Relaxed surfaces of Ge2Fe6Ga3Mn3 (Amm2)

Miller indices refer to the conventional cell with roughly a = 3.7 Å, b = 3.8 Å, c = 26.2 Å. A slab's termination, or an adsorbate's site, needn't be the most stable one. Unless it was free, the lattice is the bulk crystal's, which may come from another functional.

A (001) slab (6 Fe, 3 Ga, 2 Ge and 3 Mn atoms, net moment 16.4 μB), relaxed in RPBE with the first 6 atoms held:
14
Lattice="3.7459 0 0 0 3.732 0 0 0 25.6931" pbc="T T F"
Fe 1.873 0 10.709
Ge 0 1.866 10.735
Fe 0 0 12.506
Fe 1.873 1.866 12.517
Ga 0 1.866 14.321
Mn 1.873 0 14.37
Ge 0 1.866 7.103
Fe 1.873 0 7.288
Fe 0 0 8.948
Fe 1.873 1.866 8.947
Ga 0 0 16.405
Mn 1.873 1.866 16.45
Mn 1.873 0 18.47
Ga 0 1.866 18.573

A (001) slab with N added as an adsorbate (12 Fe, 6 Ga, 4 Ge, 6 Mn and 1 N atoms, net moment 33.5 μB), relaxed in RPBE with the first 20 atoms held:
29
Lattice="3.7459 3.732 0 -3.7459 3.732 0 0 0 25.6931" pbc="T T F"
Ge 0 1.866 5.853
Ge 0 5.598 5.853
Fe -1.873 3.732 6.038
Fe 1.873 3.732 6.038
Fe 0 0 7.698
Fe -1.873 1.866 7.697
Fe 1.873 1.866 7.697
Fe 0 3.732 7.698
Ge 0 1.866 9.485
Fe -1.873 3.732 9.459
Fe 1.873 3.732 9.459
Ge 0 5.598 9.485
Fe 0 0 11.256
Fe -1.873 1.866 11.267
Fe 1.873 1.866 11.267
Fe 0 3.732 11.256
Ga 0 1.866 13.071
Mn -1.873 3.732 13.12
Mn 1.873 3.732 13.12
Ga 0 5.598 13.071
Ga 0 0 15.143
Mn 1.873 1.866 15.101
Ga 0 3.732 15.143
Mn -1.873 1.866 15.228
Mn 1.873 3.609 17.104
Mn -1.873 3.855 17.104
N -1.873 1.866 17.222
Ga 0.094 1.866 17.664
Ga -0.094 5.598 17.664

A (001) slab with O added as an adsorbate (12 Fe, 6 Ga, 4 Ge, 6 Mn and 1 O atoms, net moment 33.7 μB), relaxed in RPBE with the first 20 atoms held:
29
Lattice="3.7459 3.732 0 -3.7459 3.732 0 0 0 25.6931" pbc="T T F"
Ge 0 1.866 5.853
Ge 0 5.598 5.853
Fe -1.873 3.732 6.038
Fe 1.873 3.732 6.038
Fe 0 0 7.698
Fe -1.873 1.866 7.697
Fe 1.873 1.866 7.697
Fe 0 3.732 7.698
Ge 0 1.866 9.485
Fe -1.873 3.732 9.459
Fe 1.873 3.732 9.459
Ge 0 5.598 9.485
Fe 0 0 11.256
Fe -1.873 1.866 11.267
Fe 1.873 1.866 11.267
Fe 0 3.732 11.256
Ga 0 1.866 13.071
Mn -1.873 3.732 13.12
Mn 1.873 3.732 13.12
Ga 0 5.598 13.071
Ga 0 0 15.093
Ga 0 3.732 15.137
Mn -1.873 1.866 15.255
Mn 1.873 1.866 15.255
Mn -1.919 3.732 17.284
Mn 1.919 3.732 17.284
Ga 0 1.998 17.412
Ga 0 5.466 17.412
O 0 0 18.181

A (001) slab with O added as an adsorbate (12 Fe, 6 Ga, 4 Ge, 6 Mn and 1 O atoms, net moment 33 μB), relaxed in RPBE with the first 20 atoms held:
29
Lattice="3.7459 3.732 0 -3.7459 3.732 0 0 0 25.6931" pbc="T T F"
Ge 0 1.866 5.853
Ge 0 5.598 5.853
Fe -1.873 3.732 6.038
Fe 1.873 3.732 6.038
Fe 0 0 7.698
Fe -1.873 1.866 7.697
Fe 1.873 1.866 7.697
Fe 0 3.732 7.698
Ge 0 1.866 9.485
Fe -1.873 3.732 9.459
Fe 1.873 3.732 9.459
Ge 0 5.598 9.485
Fe 0 0 11.256
Fe -1.873 1.866 11.267
Fe 1.873 1.866 11.267
Fe 0 3.732 11.256
Ga 0 1.866 13.071
Mn -1.873 3.732 13.12
Mn 1.873 3.732 13.12
Ga 0 5.598 13.071
Mn -1.873 1.866 15.035
Ga 0 0 15.202
Mn 1.873 1.866 15.197
Ga 0 3.732 15.202
Mn -1.873 3.651 17.189
Mn 1.873 3.812 17.189
Ga 0.198 1.866 17.534
Ga -0.198 5.598 17.534
O -1.873 1.866 18.119

A (001) slab (12 Fe, 6 Ga, 4 Ge and 6 Mn atoms, net moment 32.8 μB), relaxed in RPBE with the first 20 atoms held:
28
Lattice="3.7459 3.732 0 -3.7459 3.732 0 0 0 25.6931" pbc="T T F"
Ge 0 1.866 5.853
Ge 0 5.598 5.853
Fe -1.873 3.732 6.038
Fe 1.873 3.732 6.038
Fe 0 0 7.698
Fe -1.873 1.866 7.697
Fe 1.873 1.866 7.697
Fe 0 3.732 7.698
Ge 0 1.866 9.485
Fe -1.873 3.732 9.459
Fe 1.873 3.732 9.459
Ge 0 5.598 9.485
Fe 0 0 11.256
Fe -1.873 1.866 11.267
Fe 1.873 1.866 11.267
Fe 0 3.732 11.256
Ga 0 1.866 13.071
Mn -1.873 3.732 13.12
Mn 1.873 3.732 13.12
Ga 0 5.598 13.071
Ga 0 0 15.147
Ga 0 3.732 15.149
Mn -1.873 1.866 15.209
Mn 1.873 1.866 15.209
Mn -1.925 3.732 17.215
Mn 1.925 3.732 17.215
Ga 0 1.912 17.32
Ga 0 5.552 17.32
